Relaxed structures from a DFT study of Co on Au's site in Au (Fm-3m)

They can include metastable forms and reference structures, such as a clean host or a free molecule. Learned potentials proposed many of the starting structures, and made any amorphous part.

A periodic cell (Au107Co, net moment 1.6 μB), relaxed in PBEsol:
108
Lattice="0 0 12.2475 12.2475 0 0 0 12.2475 0" pbc="T T T"
Au 0.009 0 0
Au 4.073 0 0
Co 8.165 0 0
Au 2.041 2.045 0
Au 6.165 2 0
Au 10.165 2 0
Au 4.093 4.072 0
Au 8.165 4.092 0
Au 12.237 4.072 0
Au 2.041 6.124 0
Au 6.12 6.124 0
Au 10.21 6.124 0
Au 4.093 8.176 0
Au 8.165 8.156 0
Au 12.237 8.176 0
Au 2.041 10.203 0
Au 6.165 10.247 0
Au 10.165 10.247 0
Au 2.041 0 2.045
Au 6.165 0 2
Au 10.165 0 2
Au 4.094 2.035 2.035
Au 8.165 2 2
Au 12.236 2.035 2.035
Au 2.041 4.08 2.039
Au 6.13 4.071 2.035
Au 10.2 4.071 2.035
Au 4.085 6.124 2.039
Au 8.165 6.124 2.045
Au 12.245 6.124 2.039
Au 2.041 8.168 2.039
Au 6.13 8.176 2.035
Au 10.2 8.176 2.035
Au 4.094 10.212 2.035
Au 8.165 10.247 2
Au 12.236 10.212 2.035
Au 4.093 0 4.072
Au 8.165 0 4.092
Au 12.237 0 4.072
Au 2.041 2.039 4.08
Au 6.13 2.035 4.071
Au 10.2 2.035 4.071
Au 4.085 4.08 4.08
Au 8.165 4.072 4.072
Au 12.245 4.08 4.08
Au 2.041 6.124 4.081
Au 6.126 6.124 4.08
Au 10.204 6.124 4.08
Au 4.085 8.168 4.08
Au 8.165 8.176 4.072
Au 12.245 8.168 4.08
Au 2.041 10.209 4.08
Au 6.13 10.212 4.071
Au 10.2 10.212 4.071
Au 2.041 0 6.124
Au 6.12 0 6.124
Au 10.21 0 6.124
Au 4.085 2.039 6.124
Au 8.165 2.045 6.124
Au 12.245 2.039 6.124
Au 2.041 4.081 6.124
Au 6.126 4.08 6.124
Au 10.204 4.08 6.124
Au 4.084 6.124 6.124
Au 8.165 6.124 6.124
Au 12.246 6.124 6.124
Au 2.041 8.167 6.124
Au 6.126 8.168 6.124
Au 10.204 8.168 6.124
Au 4.085 10.209 6.124
Au 8.165 10.203 6.124
Au 12.245 10.209 6.124
Au 4.093 0 8.176
Au 8.165 0 8.156
Au 12.237 0 8.176
Au 2.041 2.039 8.168
Au 6.13 2.035 8.176
Au 10.2 2.035 8.176
Au 4.085 4.08 8.168
Au 8.165 4.072 8.176
Au 12.245 4.08 8.168
Au 2.041 6.124 8.167
Au 6.126 6.124 8.168
Au 10.204 6.124 8.168
Au 4.085 8.168 8.168
Au 8.165 8.176 8.176
Au 12.245 8.168 8.168
Au 2.041 10.209 8.168
Au 6.13 10.212 8.176
Au 10.2 10.212 8.176
Au 2.041 0 10.203
Au 6.165 0 10.247
Au 10.165 0 10.247
Au 4.094 2.035 10.212
Au 8.165 2 10.247
Au 12.236 2.035 10.212
Au 2.041 4.08 10.209
Au 6.13 4.071 10.212
Au 10.2 4.071 10.212
Au 4.085 6.124 10.209
Au 8.165 6.124 10.203
Au 12.245 6.124 10.209
Au 2.041 8.168 10.209
Au 6.13 8.176 10.212
Au 10.2 8.176 10.212
Au 4.094 10.212 10.212
Au 8.165 10.247 10.247
Au 12.236 10.212 10.212

A periodic cell (Au107Co, net moment 2.1 μB), relaxed in r2SCAN:
108
Lattice="0 0 12.3729 12.3729 0 0 0 12.3729 0" pbc="T T T"
Au 0.005 0 0
Au 4.119 0 0
Co 8.249 0 0
Au 6.224 2.025 0
Au 10.274 2.025 0
Au 2.062 2.064 0
Au 4.132 4.116 0
Au 8.249 4.13 0
Au 12.365 4.116 0
Au 2.062 6.186 0
Au 6.184 6.186 0
Au 10.313 6.186 0
Au 8.249 8.243 0
Au 4.132 8.257 0
Au 12.365 8.257 0
Au 2.062 10.309 0
Au 6.224 10.348 0
Au 10.274 10.348 0
Au 6.224 0 2.025
Au 10.274 0 2.025
Au 8.249 2.025 2.025
Au 8.249 10.348 2.025
Au 2.062 0 2.064
Au 4.133 2.058 2.058
Au 12.364 2.058 2.058
Au 2.062 4.123 2.06
Au 6.191 4.116 2.058
Au 10.306 4.116 2.058
Au 4.126 6.186 2.06
Au 8.249 6.186 2.064
Au 12.371 6.186 2.06
Au 2.062 8.25 2.06
Au 6.191 8.257 2.058
Au 10.306 8.257 2.058
Au 4.133 10.315 2.058
Au 12.364 10.315 2.058
Au 4.132 0 4.116
Au 8.249 0 4.13
Au 12.365 0 4.116
Au 2.062 2.06 4.123
Au 6.191 2.058 4.116
Au 10.306 2.058 4.116
Au 4.126 4.122 4.122
Au 8.249 4.116 4.116
Au 12.371 4.122 4.122
Au 2.062 6.186 4.123
Au 6.189 6.186 4.123
Au 10.309 6.186 4.123
Au 4.126 8.251 4.122
Au 8.249 8.257 4.116
Au 12.371 8.251 4.122
Au 2.062 10.313 4.123
Au 6.191 10.315 4.116
Au 10.306 10.315 4.116
Au 2.062 0 6.186
Au 6.184 0 6.186
Au 10.313 0 6.186
Au 4.126 2.06 6.186
Au 8.249 2.064 6.186
Au 12.371 2.06 6.186
Au 2.062 4.123 6.186
Au 6.189 4.123 6.186
Au 10.309 4.123 6.186
Au 4.126 6.186 6.186
Au 8.249 6.186 6.186
Au 12.371 6.186 6.186
Au 2.062 8.25 6.186
Au 6.189 8.25 6.186
Au 10.309 8.25 6.186
Au 4.126 10.313 6.186
Au 8.249 10.309 6.186
Au 12.371 10.313 6.186
Au 8.249 0 8.243
Au 4.132 0 8.257
Au 12.365 0 8.257
Au 2.062 2.06 8.25
Au 6.191 2.058 8.257
Au 10.306 2.058 8.257
Au 4.126 4.122 8.251
Au 8.249 4.116 8.257
Au 12.371 4.122 8.251
Au 2.062 6.186 8.25
Au 6.189 6.186 8.25
Au 10.309 6.186 8.25
Au 4.126 8.251 8.251
Au 8.249 8.257 8.257
Au 12.371 8.251 8.251
Au 2.062 10.313 8.25
Au 6.191 10.315 8.257
Au 10.306 10.315 8.257
Au 2.062 0 10.309
Au 6.224 0 10.348
Au 10.274 0 10.348
Au 8.249 2.025 10.348
Au 4.133 2.058 10.315
Au 12.364 2.058 10.315
Au 2.062 4.123 10.313
Au 6.191 4.116 10.315
Au 10.306 4.116 10.315
Au 4.126 6.186 10.313
Au 8.249 6.186 10.309
Au 12.371 6.186 10.313
Au 2.062 8.25 10.313
Au 6.191 8.257 10.315
Au 10.306 8.257 10.315
Au 4.133 10.315 10.315
Au 8.249 10.348 10.348
Au 12.364 10.315 10.315

A periodic cell (Au107Co, net moment 2 μB), relaxed in RPBE:
108
Lattice="0 0 12.5939 12.5939 0 0 0 12.5939 0" pbc="T T T"
Au 0.008 0 0
Au 4.19 0 0
Co 8.396 0 0
Au 2.099 2.102 0
Au 6.339 2.057 0
Au 10.453 2.057 0
Au 4.208 4.188 0
Au 8.396 4.206 0
Au 12.584 4.188 0
Au 2.099 6.297 0
Au 6.294 6.297 0
Au 10.498 6.297 0
Au 4.208 8.406 0
Au 8.396 8.388 0
Au 12.584 8.406 0
Au 2.099 10.492 0
Au 6.339 10.537 0
Au 10.453 10.537 0
Au 2.099 0 2.102
Au 6.339 0 2.057
Au 10.453 0 2.057
Au 4.209 2.093 2.093
Au 8.396 2.057 2.057
Au 12.583 2.093 2.093
Au 2.099 4.196 2.096
Au 6.303 4.187 2.093
Au 10.489 4.187 2.093
Au 4.2 6.297 2.096
Au 8.396 6.297 2.102
Au 12.592 6.297 2.096
Au 2.099 8.398 2.096
Au 6.303 8.407 2.093
Au 10.489 8.407 2.093
Au 4.209 10.501 2.093
Au 8.396 10.537 2.057
Au 12.583 10.501 2.093
Au 4.208 0 4.188
Au 8.396 0 4.206
Au 12.584 0 4.188
Au 2.099 2.096 4.196
Au 6.303 2.093 4.187
Au 10.489 2.093 4.187
Au 4.201 4.195 4.195
Au 8.396 4.188 4.188
Au 12.591 4.195 4.195
Au 2.099 6.297 4.196
Au 6.299 6.297 4.196
Au 10.492 6.297 4.196
Au 4.201 8.399 4.195
Au 8.396 8.406 4.188
Au 12.591 8.399 4.195
Au 2.099 10.497 4.196
Au 6.303 10.501 4.187
Au 10.489 10.501 4.187
Au 2.099 0 6.297
Au 6.294 0 6.297
Au 10.498 0 6.297
Au 4.2 2.096 6.297
Au 8.396 2.102 6.297
Au 12.592 2.096 6.297
Au 2.099 4.196 6.297
Au 6.299 4.196 6.297
Au 10.492 4.196 6.297
Au 4.2 6.297 6.297
Au 8.396 6.297 6.297
Au 12.592 6.297 6.297
Au 2.099 8.398 6.297
Au 6.299 8.398 6.297
Au 10.492 8.398 6.297
Au 4.2 10.497 6.297
Au 8.396 10.492 6.297
Au 12.592 10.497 6.297
Au 4.208 0 8.406
Au 8.396 0 8.388
Au 12.584 0 8.406
Au 2.099 2.096 8.398
Au 6.303 2.093 8.407
Au 10.489 2.093 8.407
Au 4.201 4.195 8.399
Au 8.396 4.188 8.406
Au 12.591 4.195 8.399
Au 2.099 6.297 8.398
Au 6.299 6.297 8.398
Au 10.492 6.297 8.398
Au 4.201 8.399 8.399
Au 8.396 8.406 8.406
Au 12.591 8.399 8.399
Au 2.099 10.497 8.398
Au 6.303 10.501 8.407
Au 10.489 10.501 8.407
Au 2.099 0 10.492
Au 6.339 0 10.537
Au 10.453 0 10.537
Au 4.209 2.093 10.501
Au 8.396 2.057 10.537
Au 12.583 2.093 10.501
Au 2.099 4.196 10.497
Au 6.303 4.187 10.501
Au 10.489 4.187 10.501
Au 4.2 6.297 10.497
Au 8.396 6.297 10.492
Au 12.592 6.297 10.497
Au 2.099 8.398 10.497
Au 6.303 8.407 10.501
Au 10.489 8.407 10.501
Au 4.209 10.501 10.501
Au 8.396 10.537 10.537
Au 12.583 10.501 10.501
